Relaxed point defects in BiYW2N6 (R3)

Each is one defect in a periodic cell, named by the atoms that it adds and removes. Nearby atoms may have rearranged, and its site needn't be the most stable one. Unless it was free, the lattice is the bulk crystal's, which may come from another functional.

N in place of one Bi atom (Bi5N37W12Y6, charge -2), loosely relaxed in r2SCAN:
60
Lattice="5.5918 -6.4568 -4.6724 -2.7959 8.071 -4.6724 5.5918 6.4568 4.6724" pbc="T T T"
N 3.249 -0.015 -7.537
N 4.137 2.927 -7.199
W 2.761 1.634 -6.071
N 4.416 5.327 -5.324
N 1.61 5.9 -5.307
N 7.224 5.898 -5.329
N 5.15 -1.628 -5.231
N 4.334 1.067 -5.177
N 2.374 3.204 -5.133
Bi 5.553 3.234 -4.805
W 2.723 4.864 -3.786
W 8.391 4.974 -3.824
W 5.49 0.002 -3.73
N 3.268 -3.147 -3.055
N 1.143 8.362 -3.123
N 3.924 9.289 -3.081
N 6.724 -1.221 -3.014
N 6.052 1.645 -2.978
N 0.461 1.659 -3.015
N 4.021 3.643 -3.014
N 6.752 4.483 -3.026
N 3.294 6.493 -3.024
N 6.793 8.565 -2.857
N 3.92 -0.319 -2.776
N 1.2 4.498 -2.843
Y 2.778 1.743 -2.581
Y 5.62 -3.244 -2.459
Y 8.344 1.621 -2.517
Y 5.595 6.467 -2.454
Y -0.032 6.443 -2.348
W 2.857 -1.918 -1.654
W 8.507 -1.734 -1.521
W 5.525 3.24 -1.501
W 2.727 8.074 -1.513
W -0.104 3.198 -1.449
N 2.234 -0.045 -0.658
N 4.365 2.071 -0.663
N 7.2 2.79 -0.729
N 4.373 7.565 -0.677
N 2.422 9.705 -0.703
N 4.353 11.778 -0.657
N 8.079 0.031 -0.631
N 9.906 2.148 -0.582
N 1.615 2.752 -0.638
N 5.179 4.861 -0.616
N 7.098 6.927 -0.636
N 1.528 6.959 -0.646
N 1.173 0.339 -0.206
Bi 8.32 4.738 -0.207
Bi 5.539 0.039 -0.095
Bi 2.732 4.816 -0.1
Bi 5.478 9.529 -0.119
W 8.45 1.353 0.707
W 2.585 1.571 0.818
W 5.561 6.419 0.887
N 3.262 3.31 1.622
N 6.758 5.222 1.646
N 4.009 10.052 1.631
N 3.901 6.062 1.673
Y 5.575 3.17 2.104

N in place of one Bi atom (Bi5N37W12Y6, charge -4), loosely relaxed in r2SCAN:
60
Lattice="5.5918 -6.4568 -4.6724 -2.7959 8.071 -4.6724 5.5918 6.4568 4.6724" pbc="T T T"
N 4.024 2.966 -7.51
N 3.555 -0.652 -7.132
W 2.748 1.661 -6.191
N 4.458 1.175 -5.382
N 4.332 5.331 -5.412
N 7.157 5.814 -5.418
N 1.575 6.016 -5.351
N 5.219 -1.65 -5.276
N 2.419 3.268 -5.258
Bi 5.522 3.215 -4.875
W 5.529 0.04 -3.861
W 2.789 4.863 -3.87
W 8.308 4.879 -3.922
N 3.229 -3.1 -3.063
N 6.757 -1.154 -3.058
N 6.09 1.696 -3.096
N 4.011 3.648 -3.051
N 6.708 4.464 -3.054
N 3.328 6.527 -3.099
N 8.403 6.79 -3.144
N 1.209 8.546 -3.054
N 3.897 9.34 -3.055
N 3.934 -0.296 -2.982
N 0.502 1.655 -3.049
N 1.203 4.503 -2.974
N 6.719 8.737 -2.749
Y 5.506 -3.173 -2.483
Y 8.339 1.579 -2.467
Y 2.756 1.701 -2.496
Y 0.129 6.513 -2.51
Y 5.716 6.557 -2.537
W 8.436 -1.639 -1.52
W 2.691 -1.523 -1.462
W -0.129 3.165 -1.497
W 5.579 3.287 -1.533
W 2.826 8.121 -1.536
N 4.402 2.133 -0.708
N 1.648 2.734 -0.721
N 7.208 2.797 -0.735
N 5.208 4.912 -0.662
N 1.611 6.951 -0.74
N 4.46 7.594 -0.745
N 8.056 -0.01 -0.572
N 2.418 0.059 -0.598
N 9.914 2.118 -0.589
N 7.185 6.944 -0.624
N 2.474 9.702 -0.616
N 4.323 11.831 -0.601
Bi 2.747 4.779 -0.165
Bi 8.41 4.858 -0.233
Bi 5.607 0.019 -0.144
Bi 5.484 9.66 -0.114
W 2.666 1.616 0.793
W 8.43 1.64 0.86
W 5.575 6.455 0.864
N 3.293 3.353 1.539
N 4.03 9.842 1.591
N 6.754 5.264 1.689
N 3.927 6.092 1.656
Y 5.565 3.251 2.094

N in place of one Bi atom (Bi5N37W12Y6, charge -6), loosely relaxed in r2SCAN:
60
Lattice="5.5918 -6.4568 -4.6724 -2.7959 8.071 -4.6724 5.5918 6.4568 4.6724" pbc="T T T"
N 4.039 2.819 -7.529
N 3.448 -0.302 -7.164
W 2.816 1.552 -6.3
N 7.159 5.775 -5.472
N 5.172 -1.551 -5.367
N 4.347 5.368 -5.403
N 4.468 1.218 -5.273
N 2.456 3.314 -5.26
N 1.56 6.017 -5.344
Bi 5.599 3.181 -4.823
W 5.526 0.002 -3.868
W 2.81 4.745 -3.922
W 8.311 4.935 -3.927
N 8.078 6.852 -3.295
N 3.225 -3.018 -3.096
N 6.733 -1.236 -3.059
N 6.197 1.641 -3.122
N 3.358 6.53 -3.141
N 1.223 8.473 -3.092
N 3.889 9.356 -3.052
N 3.93 -0.289 -2.98
N 0.375 1.729 -2.965
N 4.027 3.645 -3.01
N 6.666 4.448 -3.008
N 1.211 4.483 -2.962
N 6.693 8.836 -2.663
Y 5.478 -3.293 -2.457
Y 8.451 1.599 -2.47
Y 2.73 1.664 -2.503
Y 0.136 6.463 -2.488
Y 5.69 6.511 -2.516
W 2.831 8.099 -1.565
W 8.444 -1.623 -1.538
W 2.708 -1.536 -1.471
W -0.036 3.122 -1.479
W 5.623 3.277 -1.545
N 4.386 2.072 -0.799
N 2.4 0.103 -0.666
N 7.215 2.746 -0.719
N 1.622 6.934 -0.746
N 4.429 7.589 -0.732
N 2.451 9.714 -0.687
N 1.592 2.742 -0.641
N 5.243 4.868 -0.6
N 8.141 0.009 -0.517
N 9.935 2.177 -0.531
N 7.14 7.053 -0.518
N 4.314 11.897 -0.533
Bi 5.622 -0.044 -0.152
Bi 8.497 4.806 -0.24
Bi 2.792 4.876 -0.086
Bi 5.529 9.643 -0.039
W 5.667 6.407 0.742
W 2.704 1.557 0.787
W 8.406 1.594 0.844
N 3.301 3.276 1.523
N 3.862 6.075 1.605
N 3.937 9.995 1.58
N 6.741 5.314 1.741
Y 5.572 3.253 2.105

N in place of one Bi atom (Bi5N37W12Y6, charge +1, atomic moments summing to 0.8 μB), loosely relaxed in r2SCAN:
60
Lattice="5.5918 -6.4568 -4.6724 -2.7959 8.071 -4.6724 5.5918 6.4568 4.6724" pbc="T T T"
N 3.359 0.251 -7.993
N 3.955 2.438 -7.85
W 2.733 1.589 -6.155
N 7.178 5.904 -5.354
N 4.419 1.032 -5.338
N 2.517 3.205 -5.319
N 4.355 5.362 -5.311
N 1.628 5.946 -5.319
N 5.229 -1.619 -5.23
Bi 5.467 3.126 -4.83
N -1.627 7.788 -3.954
W 8.331 4.797 -3.935
W 2.785 4.927 -3.855
W 5.438 0.05 -3.761
N 4.063 3.637 -3.084
N 3.288 -3.112 -3.034
N 6.71 -1.191 -3.015
N 0.377 1.644 -3.043
N 6.091 1.693 -3.039
N 3.252 6.512 -2.987
N 1.238 8.497 -3.04
N 3.944 9.347 -2.967
N 1.256 4.388 -2.937
N 6.832 4.522 -2.887
N 3.916 -0.215 -2.761
N 6.748 8.574 -2.823
Y 5.586 -3.236 -2.559
Y 2.683 1.807 -2.551
Y 8.381 1.606 -2.46
Y 5.564 6.502 -2.505
Y 0.129 6.436 -2.426
W 2.747 -1.783 -1.541
W 5.557 3.32 -1.526
W 2.809 8.154 -1.505
W 8.427 -1.622 -1.444
W -0.085 3.175 -1.428
N 4.275 2.042 -0.691
N 7.113 2.782 -0.662
N 7.142 6.883 -0.684
N 1.606 6.981 -0.672
N 4.405 7.609 -0.673
N 4.342 11.697 -0.716
N 8.023 0.065 -0.574
N 9.862 2.168 -0.585
N 1.549 2.616 -0.62
N 5.164 4.877 -0.64
N 2.429 9.755 -0.571
N 2.09 -0.258 -0.273
Bi 5.578 -0.01 -0.179
Bi 8.382 4.715 -0.145
Bi 2.583 4.968 -0.12
Bi 5.578 9.607 -0.096
W 2.944 1.726 0.708
W 8.428 1.487 0.841
W 5.553 6.413 0.861
N 3.886 5.978 1.627
N 3.103 3.206 1.745
N 6.786 5.274 1.682
N 4.023 10.169 1.672
Y 5.559 3.264 2.129

N in place of one Bi atom (Bi5N37W12Y6, charge -1, atomic moments summing to 0.8 μB), loosely relaxed in r2SCAN:
60
Lattice="5.5918 -6.4568 -4.6724 -2.7959 8.071 -4.6724 5.5918 6.4568 4.6724" pbc="T T T"
N 3.254 -0.038 -7.533
N 4.06 2.901 -7.398
W 2.779 1.628 -6.094
N 4.447 5.36 -5.297
N 1.616 5.923 -5.31
N 7.242 5.919 -5.28
N 5.191 -1.642 -5.21
N 4.352 1.048 -5.209
N 2.445 3.223 -5.173
Bi 5.627 3.272 -4.767
W 2.756 4.87 -3.796
W 8.43 4.95 -3.818
W 5.47 0.019 -3.731
N 1.081 8.37 -3.216
N 3.296 -3.168 -3.03
N 6.746 -1.2 -3.023
N 0.473 1.64 -2.994
N 6.05 1.652 -2.98
N 4.045 3.677 -2.999
N 6.77 4.437 -3.029
N 3.294 6.507 -3.007
N 3.929 9.27 -3.044
N 1.222 4.474 -2.87
N 6.789 8.547 -2.854
N 3.931 -0.293 -2.716
Y 5.636 -3.217 -2.455
Y 8.353 1.624 -2.493
Y 2.779 1.785 -2.542
Y 5.612 6.434 -2.493
Y -0.004 6.469 -2.369
W 2.856 -1.917 -1.685
W 8.534 -1.653 -1.454
W 5.528 3.252 -1.487
W 2.825 8.065 -1.509
W -0.087 3.182 -1.424
N 1.805 -0.107 -0.726
N 4.34 2.069 -0.675
N 7.192 2.795 -0.688
N 1.566 6.947 -0.667
N 2.416 9.7 -0.719
N 4.379 11.744 -0.655
N 8.089 0.059 -0.616
N 9.906 2.155 -0.568
N 1.641 2.702 -0.596
N 5.198 4.883 -0.637
N 7.104 6.955 -0.644
N 4.389 7.578 -0.629
N 0.689 -0.008 -0.435
Bi 8.316 4.745 -0.226
Bi 5.504 0.036 -0.122
Bi 2.671 4.913 -0.112
Bi 5.547 9.56 -0.068
W 8.447 1.377 0.755
W 2.676 1.738 0.909
W 5.584 6.411 0.874
N 6.805 5.198 1.609
N 3.302 3.301 1.724
N 3.924 6.046 1.665
N 4.04 10.048 1.653
Y 5.624 3.175 2.153

N in place of one Bi atom (Bi5N37W12Y6, charge -3, atomic moments summing to 0.7 μB), loosely relaxed in r2SCAN:
60
Lattice="5.5918 -6.4568 -4.6724 -2.7959 8.071 -4.6724 5.5918 6.4568 4.6724" pbc="T T T"
N 3.993 2.953 -7.515
N 3.631 -0.625 -7.245
W 2.747 1.707 -6.155
N 4.453 1.164 -5.387
N 4.33 5.34 -5.388
N 7.152 5.816 -5.423
N 5.242 -1.653 -5.265
N 1.572 5.992 -5.336
N 2.427 3.265 -5.234
Bi 5.482 3.204 -4.874
W 8.283 4.823 -3.973
W 2.774 4.895 -3.857
W 5.536 0.045 -3.844
N 8.476 6.76 -3.162
N 3.254 -3.108 -3.084
N 0.509 1.651 -3.065
N 6.072 1.703 -3.076
N 4.018 3.652 -3.072
N 3.284 6.534 -3.056
N 3.9 9.339 -3.063
N 6.762 -1.135 -3.031
N 3.93 -0.306 -2.982
N 1.209 4.487 -2.956
N 6.749 4.491 -3.015
N 1.204 8.554 -3.037
N 6.724 8.702 -2.763
Y 5.525 -3.14 -2.493
Y 8.339 1.573 -2.47
Y 2.757 1.702 -2.49
Y 0.206 6.512 -2.459
Y 5.649 6.552 -2.533
W 8.43 -1.637 -1.513
W 2.702 -1.532 -1.464
W -0.123 3.169 -1.498
W 5.571 3.289 -1.53
W 2.822 8.127 -1.526
N 4.402 2.136 -0.686
N 1.643 2.716 -0.718
N 7.19 2.812 -0.723
N 5.175 4.922 -0.675
N 7.184 6.946 -0.677
N 1.626 6.976 -0.686
N 4.465 7.606 -0.74
N 2.425 0.048 -0.59
N 8.044 0.006 -0.568
N 9.9 2.124 -0.607
N 2.47 9.709 -0.623
N 4.307 11.831 -0.648
Bi 2.749 4.762 -0.159
Bi 8.406 4.83 -0.18
Bi 5.591 0.064 -0.141
Bi 5.47 9.662 -0.118
W 2.643 1.602 0.794
W 5.572 6.461 0.846
W 8.445 1.61 0.85
N 3.259 3.346 1.551
N 6.786 5.252 1.629
N 4.026 9.836 1.573
N 3.946 6.082 1.666
Y 5.556 3.258 2.06

N in place of one Bi atom (Bi5N37W12Y6, charge -7, atomic moments summing to 0.9 μB), loosely relaxed in r2SCAN:
60
Lattice="5.5918 -6.4568 -4.6724 -2.7959 8.071 -4.6724 5.5918 6.4568 4.6724" pbc="T T T"
N 4.045 2.811 -7.536
N 3.433 -0.333 -7.14
W 2.807 1.558 -6.304
N 7.161 5.77 -5.475
N 5.159 -1.535 -5.374
N 4.359 5.314 -5.448
N 4.454 1.23 -5.256
N 2.419 3.314 -5.263
N 1.582 6.041 -5.336
Bi 2.913 -1.622 -4.904
Bi 5.582 3.218 -4.819
W 5.543 0.02 -3.87
W 2.786 4.76 -3.914
W 8.328 4.92 -3.948
N 8.082 6.837 -3.282
N 3.376 6.508 -3.158
N 6.733 -1.248 -3.07
N 6.227 1.631 -3.115
N 1.24 8.479 -3.096
N 3.181 -3.009 -3.045
N 3.953 -0.288 -2.967
N 4.011 3.633 -3.022
N 6.644 4.443 -3.01
N 3.889 9.351 -3.044
N 0.359 1.721 -2.949
N 1.197 4.492 -2.949
N 6.698 8.822 -2.663
Y 2.73 1.652 -2.51
Y 0.116 6.482 -2.493
Y 5.693 6.514 -2.524
Y 5.473 -3.291 -2.449
Y 8.473 1.592 -2.432
W 5.636 3.286 -1.555
W 2.832 8.124 -1.581
W 8.451 -1.619 -1.548
W 2.697 -1.543 -1.481
W -0.037 3.141 -1.485
N 4.389 2.051 -0.836
N 1.611 6.939 -0.783
N 2.384 0.11 -0.667
N 7.21 2.744 -0.699
N 4.431 7.582 -0.744
N 2.461 9.716 -0.671
N 1.595 2.756 -0.646
N 5.242 4.862 -0.601
N 8.144 -0.023 -0.506
N 9.938 2.206 -0.494
N 7.139 7.043 -0.511
N 4.339 11.895 -0.49
Bi 5.609 -0.035 -0.167
Bi 2.793 4.874 -0.089
Bi 5.526 9.626 -0.058
W 5.667 6.419 0.74
W 2.704 1.546 0.763
W 8.42 1.604 0.838
N 3.33 3.272 1.486
N 3.854 6.071 1.606
N 3.936 9.977 1.583
N 6.74 5.337 1.764
Y 5.592 3.255 2.118

N in place of one W atom (Bi6N37W11Y6, charge +1), loosely relaxed in r2SCAN:
60
Lattice="5.5918 -6.4568 -4.6724 -2.7959 8.071 -4.6724 5.5918 6.4568 4.6724" pbc="T T T"
Bi 2.774 1.607 -9.171
N 3.261 -0.094 -7.724
N 4.059 2.875 -7.72
N 5.147 -1.48 -5.388
N 4.396 5.154 -5.374
N 4.084 1.424 -5.283
N 2.782 1.727 -5.281
N 2.37 2.998 -5.281
N 1.664 5.825 -5.349
N 7.18 5.947 -5.319
N 1.918 0.721 -5.216
Bi 2.889 -1.56 -4.826
Bi 5.519 3.226 -4.703
W 5.648 -0.156 -3.823
W 8.389 4.776 -3.835
W 2.758 4.89 -3.786
N 3.209 -3.131 -3.063
N 6.071 1.603 -3.087
N 6.642 4.418 -3.059
N 6.651 8.515 -3.06
N 6.778 -1.297 -2.974
N 3.965 -0.43 -3.009
N 0.431 1.724 -3.022
N 3.955 3.606 -3.001
N 1.15 4.535 -2.965
N 3.34 6.498 -3.018
N 1.25 8.43 -3.026
N 3.898 9.312 -2.986
Y 5.532 -3.408 -2.466
Y 2.778 1.565 -2.478
Y 8.368 1.591 -2.505
Y -0.1 6.533 -2.511
Y 5.676 6.515 -2.46
W 2.792 -1.664 -1.479
W 8.402 -1.648 -1.463
W -0.013 3.203 -1.506
W 5.635 3.25 -1.508
W 2.727 8.039 -1.494
N 7.97 -0.013 -0.664
N 4.411 2.123 -0.678
N 7.227 2.702 -0.74
N 1.639 2.782 -0.693
N 2.308 9.689 -0.681
N 2.523 -0.031 -0.606
N 9.995 2.15 -0.611
N 5.331 4.928 -0.6
N 1.477 6.964 -0.644
N 4.388 7.584 -0.647
N 4.369 11.742 -0.648
Bi 5.53 -0.046 -0.153
Bi 2.872 4.734 -0.198
Bi 5.61 9.574 -0.171
W 2.851 1.609 0.822
W 8.277 1.639 0.825
W 5.527 6.43 0.922
N 3.327 3.299 1.585
N 3.96 10.061 1.685
N 6.779 5.368 1.774
N 3.957 6.025 1.757
Y 5.609 3.27 2.193

N in place of one W atom (Bi6N37W11Y6, charge -1), loosely relaxed in r2SCAN:
60
Lattice="5.5918 -6.4568 -4.6724 -2.7959 8.071 -4.6724 5.5918 6.4568 4.6724" pbc="T T T"
Bi 2.798 1.574 -9.151
N 3.279 -0.097 -7.705
N 4.059 2.915 -7.699
Y 2.712 4.678 -7.119
N 5.171 -1.514 -5.408
N 4.313 5.212 -5.385
N 4.06 1.343 -5.265
N 2.759 1.646 -5.279
N 2.355 2.929 -5.285
N 1.636 5.833 -5.337
N 7.147 5.938 -5.293
N 1.829 0.646 -5.249
Bi 2.889 -1.429 -4.859
Bi 5.437 3.212 -4.817
W 5.663 -0.077 -3.813
W 8.37 4.748 -3.803
W 2.82 4.918 -3.787
N 6.666 8.522 -3.083
N 3.173 -3.183 -2.968
N 6.792 -1.307 -3.038
N 3.941 -0.44 -3.049
N 6.062 1.549 -2.98
N 0.452 1.726 -3.014
N 3.989 3.587 -3.025
N 6.681 4.417 -2.995
N 1.158 4.516 -3.021
N 3.363 6.481 -2.992
N 1.24 8.445 -3.005
N 3.859 9.298 -3.05
Y 2.805 1.587 -2.461
Y 8.379 1.588 -2.474
Y -0.065 6.499 -2.508
Y 5.753 6.536 -2.404
W 8.376 -1.659 -1.473
W 2.806 -1.638 -1.458
W -0.023 3.212 -1.487
W 5.658 3.289 -1.498
W 2.767 8.094 -1.474
N 7.946 -0.016 -0.7
N 4.419 2.146 -0.663
N 7.227 2.707 -0.717
N 1.648 2.795 -0.692
N 1.454 7.001 -0.661
N 4.401 7.566 -0.659
N 2.535 0.029 -0.611
N 9.986 2.139 -0.591
N 5.34 4.934 -0.583
N 2.474 9.713 -0.65
N 4.366 11.823 -0.619
Bi 2.826 4.757 -0.157
Bi 5.573 0.054 -0.148
Bi 5.666 9.608 -0.141
W 2.859 1.607 0.829
W 8.31 1.684 0.833
W 5.549 6.447 0.921
N 3.355 3.312 1.594
N 3.957 10.054 1.724
N 6.787 5.362 1.762
N 3.964 6.047 1.753
Y 5.634 3.294 2.225

N in place of one W atom (Bi6N37W11Y6, charge -3), loosely relaxed in r2SCAN:
60
Lattice="5.5918 -6.4568 -4.6724 -2.7959 8.071 -4.6724 5.5918 6.4568 4.6724" pbc="T T T"
Bi 2.779 1.577 -9.145
N 3.306 -0.162 -7.812
N 3.981 2.945 -7.698
N 1.886 0.526 -5.381
N 7.212 5.979 -5.371
N 5.186 -1.638 -5.283
N 2.358 3.621 -5.305
N 4.415 5.362 -5.267
N 1.573 6.112 -5.296
N 4.196 0.964 -5.242
Bi 0.183 3.184 -4.895
N 2.881 1.075 -4.807
Bi 5.504 3.216 -4.797
W 8.404 4.692 -3.893
W 2.696 4.76 -3.863
W 5.523 0.004 -3.809
N 3.3 -3.159 -3.052
N 6.85 -1.221 -3.072
N 0.523 1.693 -3.076
N 6.659 4.389 -3.112
N 3.336 6.618 -3.091
N 6.026 1.635 -3.008
N 3.978 3.661 -2.952
N 1.075 4.541 -2.973
N 6.588 8.441 -3.013
N 1.168 8.451 -3.017
N 3.902 9.38 -2.995
N 4.023 -0.411 -2.857
Y 5.575 -3.209 -2.47
Y 8.33 1.556 -2.501
Y 5.622 6.418 -2.546
Y 2.804 1.616 -2.421
Y -0.142 6.527 -2.425
W 2.756 -1.584 -1.476
W 8.399 -1.618 -1.486
W -0.048 3.209 -1.501
W 5.559 3.293 -1.512
W 2.803 8.003 -1.528
N 7.994 0.049 -0.677
N 7.24 2.735 -0.746
N 1.632 2.795 -0.702
N 1.527 6.965 -0.662
N 4.432 7.536 -0.689
N 2.37 9.691 -0.725
N 4.391 11.717 -0.698
N 2.355 0.059 -0.618
N 9.977 2.082 -0.637
N 4.379 2.194 -0.634
N 5.381 4.935 -0.636
Bi 8.39 4.647 -0.181
Bi 5.6 -0.059 -0.109
Bi 2.717 4.774 -0.124
W 2.795 1.612 0.846
W 8.316 1.598 0.829
W 5.581 6.481 0.852
N 3.295 3.308 1.63
N 6.836 5.29 1.636
N 4.02 6.088 1.718
N 3.944 10 1.697
Y 5.573 3.283 2.181

N in place of one W atom (Bi6N37W11Y6, charge -5), loosely relaxed in r2SCAN:
60
Lattice="5.5918 -6.4568 -4.6724 -2.7959 8.071 -4.6724 5.5918 6.4568 4.6724" pbc="T T T"
Bi 2.747 1.652 -9.077
N 3.372 -0.115 -7.768
N 3.928 3.03 -7.676
N 1.645 5.829 -5.396
N 5.196 -1.599 -5.34
N 4.392 5.353 -5.334
N 7.192 6.04 -5.338
N 4.493 1.23 -5.233
Bi 5.702 3.335 -4.9
N 2.868 2.932 -4.792
N 3.313 1.701 -4.649
W 2.761 4.705 -3.936
W 8.41 4.776 -3.908
W 5.554 0.056 -3.782
N 3.274 -3.15 -3.064
N 6.81 -1.262 -3.072
N 0.476 1.698 -3.051
N 6.535 8.459 -3.099
N 3.827 9.41 -3.096
N 1.127 4.496 -3.022
N 6.759 4.465 -3.034
N 3.232 6.587 -3.035
N 1.098 8.447 -2.969
N 6.106 1.631 -2.924
N 4.058 -0.392 -2.836
N 4.087 3.87 -2.749
Y 5.572 -3.101 -2.58
Y 5.526 6.436 -2.618
Y 8.417 1.611 -2.501
Y 2.727 1.536 -2.402
Y -0.063 6.484 -2.404
W 2.757 8.023 -1.566
W 2.774 -1.643 -1.472
W 8.415 -1.525 -1.528
W 0.005 3.201 -1.503
W 5.423 3.191 -1.52
N 7.305 2.877 -0.764
N 6.761 6.601 -0.759
N 2.333 9.793 -0.803
N 7.907 0.077 -0.712
N 4.318 1.977 -0.66
N 9.972 2.082 -0.672
N 1.607 2.729 -0.683
N 4.374 11.683 -0.748
N 1.55 7.001 -0.63
N 4.33 7.642 -0.639
N 2.406 -0.079 -0.54
N 5.161 4.586 -0.256
Bi 8.289 4.881 -0.3
Bi 5.574 -0.103 -0.127
Bi 2.817 4.917 -0.081
Bi 5.662 9.575 -0.144
W 5.712 6.437 0.737
W 8.275 1.717 0.786
W 2.792 1.636 0.866
N 4.019 10.001 1.55
N 3.865 6.045 1.63
N 3.307 3.254 1.659
N 6.936 5.378 1.729
Y 5.598 3.392 2.086

N in place of one W atom (Bi6N37W11Y6, charge -7), loosely relaxed in r2SCAN:
60
Lattice="5.5918 -6.4568 -4.6724 -2.7959 8.071 -4.6724 5.5918 6.4568 4.6724" pbc="T T T"
N 3.386 0.012 -7.772
N 3.438 2.891 -7.542
W 2.781 1.743 -6.139
N 4.43 1.143 -5.326
N 4.379 5.363 -5.251
N 1.606 5.898 -5.297
N 5.24 -1.654 -5.221
N 7.211 6.031 -5.206
N 2.393 3.187 -5.084
Bi 5.509 3.227 -4.773
W 8.381 4.81 -3.905
W 5.641 0.009 -3.819
W 2.696 4.925 -3.824
N 0.13 8.508 -3.369
N 3.349 -3.228 -3.084
N 3.889 9.387 -3.094
N 6.778 -1.213 -2.962
N 3.99 -0.388 -3.015
N 0.56 1.66 -3.042
N 6.079 1.683 -3.017
N 4.08 3.629 -3.029
N 6.801 4.49 -2.979
N 3.248 6.549 -2.971
N 6.582 8.439 -2.863
N 1.229 4.501 -2.842
N 1.182 8.451 -2.74
Y 8.363 1.656 -2.52
Y 5.616 -3.144 -2.413
Y 2.846 1.639 -2.427
Y 5.55 6.431 -2.428
Y -0.011 6.423 -2.314
W 2.793 -1.74 -1.614
W 2.65 8.032 -1.632
W 8.494 -1.683 -1.481
W -0.072 3.218 -1.472
W 5.551 3.266 -1.495
N 2.384 -0.078 -0.959
N 1.58 2.695 -0.754
N 7.254 2.867 -0.769
N 7.896 0.148 -0.724
N 9.93 2.015 -0.67
N 4.505 2.051 -0.655
N 7.159 6.842 -0.746
N 4.347 11.75 -0.746
N 5.1 4.866 -0.613
N 4.474 7.569 -0.619
N 2.523 9.766 -0.572
N 1.633 6.901 -0.499
Bi 5.71 0.077 -0.195
Bi 8.29 4.895 -0.192
Bi 5.449 9.529 -0.154
Bi 2.722 4.536 -0.065
Bi 0.376 0.15 -0.031
W 8.423 1.559 0.811
W 5.511 6.506 0.818
N 6.778 5.128 1.493
N 4.103 10.093 1.688
N 3.352 3.55 1.783
N 4.027 6.181 1.826
Y 5.541 3.228 2.152

N in place of one W atom (Bi6N37W11Y6, charge -2, atomic moments summing to 0.8 μB), loosely relaxed in r2SCAN:
60
Lattice="5.5918 -6.4568 -4.6724 -2.7959 8.071 -4.6724 5.5918 6.4568 4.6724" pbc="T T T"
Bi 2.767 1.587 -9.121
N 3.32 -0.146 -7.748
N 3.969 2.962 -7.703
N 1.949 0.591 -5.418
N 5.19 -1.62 -5.281
N 4.266 1.02 -5.316
N 2.346 3.593 -5.304
N 7.192 5.966 -5.334
N 1.549 6.106 -5.291
N 4.398 5.371 -5.241
N 3.006 1.086 -5.017
Bi 0.167 3.177 -4.89
Bi 5.604 3.241 -4.8
W 2.702 4.733 -3.873
W 8.425 4.722 -3.856
W 5.571 -0.033 -3.799
N 0.518 1.685 -3.094
N 6.666 4.393 -3.104
N 3.283 6.616 -3.087
N 3.278 -3.165 -3.037
N 6.852 -1.213 -3.046
N 6.028 1.637 -3.032
N 1.077 4.507 -2.977
N 6.573 8.423 -3.005
N 1.164 8.475 -3.009
N 3.893 9.364 -2.975
N 4.016 -0.403 -2.893
N 3.977 3.669 -2.944
Y 5.539 6.397 -2.615
Y 5.55 -3.221 -2.455
Y 8.321 1.576 -2.471
Y -0.059 6.491 -2.499
Y 2.797 1.614 -2.441
W 2.737 -1.576 -1.472
W 8.394 -1.625 -1.462
W -0.063 3.222 -1.497
W 5.552 3.296 -1.511
W 2.805 7.989 -1.519
N 7.981 0.045 -0.654
N 7.224 2.732 -0.73
N 1.64 2.796 -0.722
N 1.53 6.953 -0.669
N 4.454 7.514 -0.698
N 2.389 9.677 -0.694
N 4.369 11.752 -0.658
N 2.36 0.076 -0.628
N 9.982 2.084 -0.618
N 4.367 2.202 -0.642
N 5.37 4.945 -0.641
Bi 2.733 4.725 -0.154
Bi 5.571 -0.058 -0.112
Bi 8.364 4.63 -0.128
W 2.781 1.62 0.843
W 8.298 1.577 0.841
W 5.521 6.47 0.858
N 3.292 3.322 1.632
N 6.823 5.28 1.614
N 3.951 10.009 1.721
N 4.021 6.094 1.773
Y 5.572 3.27 2.205

N in place of one W atom (Bi6N37W11Y6, charge -4, atomic moments summing to 0.8 μB), loosely relaxed in r2SCAN:
60
Lattice="5.5918 -6.4568 -4.6724 -2.7959 8.071 -4.6724 5.5918 6.4568 4.6724" pbc="T T T"
Bi 2.792 1.609 -9.195
N 3.315 -0.107 -7.804
N 4.023 2.868 -7.757
Y 2.84 4.703 -7.066
N 5.181 -1.531 -5.372
N 7.195 6.039 -5.37
N 4.302 1.268 -5.292
N 4.428 5.36 -5.275
N 1.663 5.782 -5.345
N 2.697 3.052 -5.192
Bi 0.308 3.04 -4.898
Bi 5.618 3.389 -4.814
N 3.24 1.862 -4.719
W 8.453 4.727 -3.875
W 5.541 -0.022 -3.777
W 2.761 4.868 -3.751
N 6.614 8.461 -3.109
N 3.879 9.373 -3.068
N 3.326 -3.176 -3.044
N 6.729 -1.311 -3.022
N 3.927 -0.396 -2.951
N 0.492 1.717 -3.031
N 6.704 4.414 -3.042
N 1.129 4.53 -2.964
N 3.299 6.554 -2.992
N 1.208 8.437 -3.025
N 6.048 1.568 -2.945
N 4.003 3.722 -2.881
Y 8.387 1.604 -2.522
Y 5.624 6.448 -2.548
Y 2.799 1.594 -2.412
Y -0.159 6.647 -2.375
W 2.788 -1.716 -1.47
W 8.41 -1.533 -1.512
W -0.013 3.227 -1.487
W 5.544 3.235 -1.483
W 2.761 8.095 -1.513
N 7.936 0.1 -0.728
N 4.38 1.989 -0.664
N 9.955 2.119 -0.663
N 1.601 2.73 -0.678
N 7.235 2.836 -0.717
N 6.82 6.676 -0.671
N 2.329 9.788 -0.745
N 4.38 11.639 -0.722
N 2.46 -0.127 -0.58
N 1.53 7.019 -0.61
N 4.337 7.655 -0.645
N 5.106 4.717 -0.485
Bi 8.368 4.946 -0.192
Bi 5.568 -0.05 -0.131
Bi 2.744 4.959 -0.09
W 2.851 1.65 0.838
W 8.33 1.677 0.797
W 5.705 6.463 0.787
N 3.837 6.051 1.589
N 3.28 3.251 1.678
N 6.823 5.277 1.733
N 3.983 10.034 1.667
Y 5.585 3.312 2.141
